Relaxed structures: WSeS on In2Se3-tet

In the stack, the two sheets are strained by up to about 3% to share a cell.

The stack (In24S19Se55W19), relaxed in r2SCAN+rVV10:
117
Lattice="14.0419 0 0 7.0209 12.1606 0 0 0 27.4223" pbc="T T F"
Se 0 0 7.009
Se 7.021 0 7.01
Se 3.51 2.027 7.006
Se 10.531 2.027 7.006
Se 7.021 4.054 7.007
Se 14.042 4.054 7.006
Se 3.511 6.081 7.01
Se 10.531 6.08 7.01
Se 7.021 8.107 7.007
Se 14.042 8.107 7.007
Se 10.531 10.134 7.006
Se 17.552 10.134 7.007
In 4.678 0 8.315
In 11.701 0.001 8.315
In 1.171 2.027 8.315
In 8.192 2.028 8.315
In 4.681 4.052 8.315
In 11.703 4.053 8.315
In 8.19 6.08 8.315
In 15.211 6.08 8.315
In 4.682 8.108 8.315
In 11.702 8.108 8.315
In 8.191 10.134 8.315
In 15.212 10.133 8.314
Se 2.341 0.001 9.993
Se 9.363 0 9.993
Se 5.849 2.029 9.994
Se 12.871 2.027 9.993
Se 2.339 4.053 9.993
Se 9.36 4.052 9.994
Se 5.852 6.081 9.994
Se 12.872 6.079 9.993
Se 9.361 8.108 9.994
Se 16.382 8.108 9.992
Se 5.852 10.133 9.993
Se 12.871 10.134 9.993
In 2.341 0.002 12.509
In 9.365 0.004 12.508
In 5.848 2.033 12.51
In 12.871 2.028 12.51
In 2.339 4.049 12.509
In 9.359 4.052 12.511
In 5.856 6.08 12.51
In 12.87 6.076 12.507
In 9.358 8.108 12.51
In 16.384 8.105 12.506
In 5.855 10.132 12.509
In 12.867 10.134 12.508
Se 0.002 0.001 13.742
Se 7.021 0.006 13.73
Se 3.508 2.028 13.744
Se 10.535 2.029 13.742
Se 14.039 4.049 13.741
Se 7.022 4.055 13.745
Se 3.511 6.075 13.735
Se 10.528 6.08 13.739
Se 7.023 8.106 13.744
Se 14.038 8.105 13.726
Se 10.526 10.138 13.738
Se 17.559 10.133 13.73
S 4.008 0.592 17.18
S 9.543 1.23 17.188
S 15.091 1.876 17.175
S 6.59 2.512 17.182
S 12.135 3.157 17.18
S 3.635 3.8 17.178
S 9.18 4.434 17.178
S 14.726 5.083 17.187
S 6.221 5.72 17.179
S 11.773 6.359 17.186
S 17.307 7.006 17.194
S 8.811 7.636 17.18
S 14.357 8.28 17.204
S 5.848 8.921 17.184
S 11.402 9.553 17.192
S 16.931 10.198 17.2
S 8.44 10.836 17.178
S 13.981 11.469 17.199
S 19.519 12.118 17.182
W 0.309 0.17 18.714
W 5.852 0.808 18.722
W 11.394 1.451 18.719
W 2.897 2.089 18.713
W 8.439 2.729 18.717
W 13.984 3.371 18.716
W 5.483 4.011 18.715
W 11.027 4.65 18.716
W 16.571 5.292 18.721
W 8.07 5.929 18.715
W 13.615 6.571 18.727
W 5.115 7.212 18.722
W 10.658 7.849 18.721
W 16.2 8.492 18.735
W 7.699 9.13 18.715
W 13.243 9.768 18.734
W 18.785 10.412 18.724
W 10.288 11.048 18.718
W 15.827 11.69 18.731
Se 4.003 0.597 20.425
Se 9.549 1.24 20.43
Se 15.092 1.876 20.422
Se 6.591 2.518 20.425
Se 12.135 3.157 20.424
Se 3.637 3.795 20.424
Se 9.178 4.437 20.423
Se 14.723 5.075 20.429
Se 6.224 5.716 20.425
Se 11.764 6.355 20.428
Se 17.311 6.995 20.433
Se 8.808 7.636 20.424
Se 14.352 8.276 20.44
Se 5.855 8.918 20.428
Se 11.392 9.556 20.432
Se 16.941 10.199 20.436
Se 8.438 10.837 20.423
Se 13.98 11.48 20.436
Se 19.527 12.12 20.426
